Relaxed point defects in TiSi (Pnma)

Each is one defect in a periodic cell, named by the atoms that it adds and removes. Nearby atoms may have rearranged, and its site needn't be the most stable one. Unless it was free, the lattice is the bulk crystal's, which may come from another functional.

One interstitial Mg atom (MgSi32Ti32), relaxed in r2SCAN with the lattice free:
65
Lattice="-0.0463 0 -9.9985 -6.5365 -7.3444 4.9688 -6.5364 7.3445 4.9687" pbc="T T T"
Ti -2.184 0.914 -8.163
Si -3.033 -2.73 -5.739
Si -3.037 0.937 -5.745
Ti -1.214 -0.904 -5.622
Ti -5.474 -2.733 -4.374
Ti -5.449 0.954 -4.371
Ti -5.449 4.564 -4.371
Si -3.658 -0.858 -4.313
Si -3.592 2.759 -4.283
Si -6.926 -4.586 -3.26
Si -6.887 -0.888 -3.254
Si -6.887 6.406 -3.254
Ti -8.721 -2.741 -3.194
Ti -8.699 0.937 -3.188
Ti -2.126 0.939 -3.166
Ti -8.699 4.581 -3.188
Si -6.838 2.759 -3.115
Ti -4.468 -0.901 -1.872
Ti -4.448 2.759 -1.855
Si -6.361 -6.463 -1.818
Ti -4.739 -4.586 -1.815
Si -6.361 -2.708 -1.818
Si -6.294 0.909 -1.762
Si -6.294 4.608 -1.762
Si -9.573 -2.764 -0.776
Si -9.57 0.904 -0.771
Ti -7.732 -4.586 -0.68
Si -2.98 -2.71 -0.741
Ti -7.75 -0.923 -0.653
Ti -1.137 -0.887 -0.663
Si -2.995 0.921 -0.745
Ti -7.749 2.759 -0.626
Ti -5.37 -2.78 0.583
Ti -12.011 0.906 0.595
Ti -5.368 0.892 0.616
Si -10.223 2.759 0.618
Ti -5.368 4.626 0.616
Si -10.194 -0.969 0.655
Si -3.551 -0.915 0.708
Si -3.561 2.759 0.703
Si -6.823 -4.586 1.732
Si -6.747 -0.994 1.737
Ti -8.6 0.606 1.709
Si -6.693 2.759 1.713
Ti -8.6 4.912 1.709
Si -6.747 6.512 1.737
Ti -8.662 -2.766 1.802
Mg -8.927 2.759 2.666
Ti -4.404 -4.586 3.108
Ti -11.004 -0.926 3.097
Ti -4.409 -0.922 3.118
Ti -4.419 2.759 3.127
Si -6.232 -6.392 3.196
Si -6.232 -2.779 3.196
Si -6.235 0.893 3.18
Si -6.235 4.625 3.18
Si -9.532 -2.747 4.224
Si -9.517 0.884 4.228
Ti -7.702 -4.586 4.307
Ti -7.673 -0.94 4.306
Ti -7.445 2.759 4.541
Ti -11.906 0.953 5.552
Si -10.087 -0.912 5.677
Si -10.063 2.759 5.654
Ti -10.945 -0.904 8.087
